Relaxed structures: P-6m2 WC(10-10) on Pm-3m Ti3AlC(100)

2 cells of WC(10-10) on 1 of Ti3AlC(100), with [1-21-3] along [010]; the film is strained by +3.9% and +1.3% in the plane and −1.6% along its normal. The learned potential PET-MAD placed the film on the substrate, for up to three pairs of terminations. DFT then relaxed up to 6 Å on each side of the interface, with the rest of the substrate held and the rest of the film rigid, and the same atoms of each slab alone.

The interface (3 Al, 13 C, 9 Ti and 10 W atoms), relaxed in r2SCAN+rVV10:
35
Lattice="4.163 0 0 0 4.163 0 0 0 35.84" pbc="T T F"
C 2.081 2.08 6.525
Ti 4.162 2.081 6.813
Ti 2.08 4.161 6.812
Al 4.162 0.001 8.712
Ti 2.08 2.081 8.742
C 2.078 2.08 10.797
Ti 4.159 2.078 10.808
Ti 2.083 4.162 10.809
Ti 2.08 2.08 12.876
Al 4.161 4.161 12.887
C 2.08 2.081 14.967
Ti 4.161 2.081 14.958
Ti 2.08 4.162 14.957
Al 4.161 0 17.132
Ti 2.08 2.082 17.108
C 1.055 1.058 18.781
C 3.106 3.108 18.781
W 3.123 1.041 19.579
W 1.038 3.125 19.579
C 2.08 0.002 21.244
C 4.162 2.083 21.244
W 4.162 0.002 22.07
W 2.08 2.083 22.069
C 1.04 1.041 23.737
C 3.122 3.123 23.737
W 3.12 1.044 24.557
W 1.038 3.125 24.557
C 2.076 0.001 26.209
C 4.157 2.083 26.209
W 4.159 0.004 27.049
W 2.078 2.086 27.049
C 1.036 1.045 28.751
C 3.117 3.127 28.751
W 3.118 1.046 29.424
W 1.037 3.127 29.424

The strained slab of P-6m2 WC(10-10) alone (10 C and 10 W atoms), relaxed in r2SCAN+rVV10:
20
Lattice="4.163 0 0 0 4.163 0 0 0 24" pbc="T T F"
C 1.036 1.049 6.792
C 3.118 3.131 6.792
W 3.117 1.049 7.353
W 1.036 3.131 7.353
C 2.076 0.007 9.058
C 4.157 2.088 9.058
W 4.158 0.008 9.863
W 2.077 2.09 9.863
C 1.036 1.048 11.529
C 3.118 3.129 11.529
W 3.116 1.05 12.35
W 1.034 3.132 12.35
C 2.072 0.007 14.001
C 4.154 2.089 14.001
W 4.155 0.01 14.841
W 2.074 2.092 14.841
C 1.032 1.051 16.543
C 3.113 3.133 16.543
W 3.114 1.052 17.216
W 1.033 3.134 17.216

The interface (3 Al, 13 C, 9 Ti and 10 W atoms), relaxed in r2SCAN+rVV10:
35
Lattice="4.163 0 0 0 4.163 0 0 0 38.4" pbc="T T F"
Ti 2.081 2.083 7.687
Al 0.003 0.002 7.77
Ti 0 2.081 9.71
C 2.082 2.081 9.701
Ti 2.085 4.162 9.712
Al 0.001 0.003 11.784
Ti 2.084 2.082 11.777
Ti 2.083 0.002 13.879
Ti 0.001 2.083 13.879
C 2.083 2.083 13.874
Ti 2.083 2.083 15.947
Al 0.001 0.002 15.97
C 2.081 2.084 17.955
Ti 2.082 0.003 18.213
Ti 0 2.085 18.213
C 3.16 1.007 19.892
C 1.002 3.165 19.892
W 1.034 1.038 20.71
W 3.129 3.134 20.711
C 0 0.004 22.378
C 2.081 2.086 22.37
W 2.081 0.004 23.198
W 0 2.086 23.198
C 3.122 1.044 24.864
C 1.041 3.126 24.864
W 1.039 1.047 25.684
W 3.12 3.128 25.684
C 4.158 0.004 27.336
C 2.077 2.085 27.336
W 2.078 0.007 28.176
W 4.16 2.089 28.176
C 3.118 1.048 29.878
C 1.036 3.129 29.878
W 1.037 1.049 30.551
W 3.119 3.13 30.551
